Relaxed structures from a DFT study of the gas-phase reaction Al(CH3CH(CH3)O)(CH3)2 + Si(NH2)4 → Al(CH3)2(NH2) + Si(NH2)3(OCH(CH3)2); second reactant: a molecular model of an amino group, surface modeled: silicon nitride

They can include metastable forms and fragments. Learned potentials proposed many of the starting structures.

An intermediate (1 Al, 5 C, 21 H, 4 N, 1 O and 1 Si atoms, singlet), relaxed in ωB97X-D3(BJ):
33
pbc="F F F"
Al 0.162 -1.035 1.157
C 0.942 -2.716 0.506
H 1.753 -2.546 -0.225
H 1.378 -3.297 1.339
H 0.206 -3.38 0.02
C -1.259 -1.038 2.509
H -1.709 -0.038 2.633
H -0.881 -1.352 3.498
H -2.078 -1.733 2.253
C -0.119 -0.674 -2.509
H 0.304 -1.646 -2.212
H -0.699 -0.812 -3.436
H 0.714 0.015 -2.709
C -1.006 -0.119 -1.403
H -1.422 0.847 -1.718
C -2.145 -1.053 -1.017
H -2.745 -0.621 -0.203
H -1.763 -2.034 -0.69
H -2.803 -1.223 -1.883
O -0.203 0.137 -0.237
N 0.018 2.698 -1.068
H -0.949 2.968 -0.974
H 0.252 2.604 -2.045
Si 0.749 1.622 0.136
N 0.111 2.492 1.483
H -0.345 3.377 1.345
H 0.058 2.169 2.432
N 1.499 0.293 1.477
H 2.413 -0.044 1.195
H 1.613 0.699 2.397
N 2.307 1.665 -0.622
H 2.496 2.431 -1.249
H 3.15 1.345 -0.179
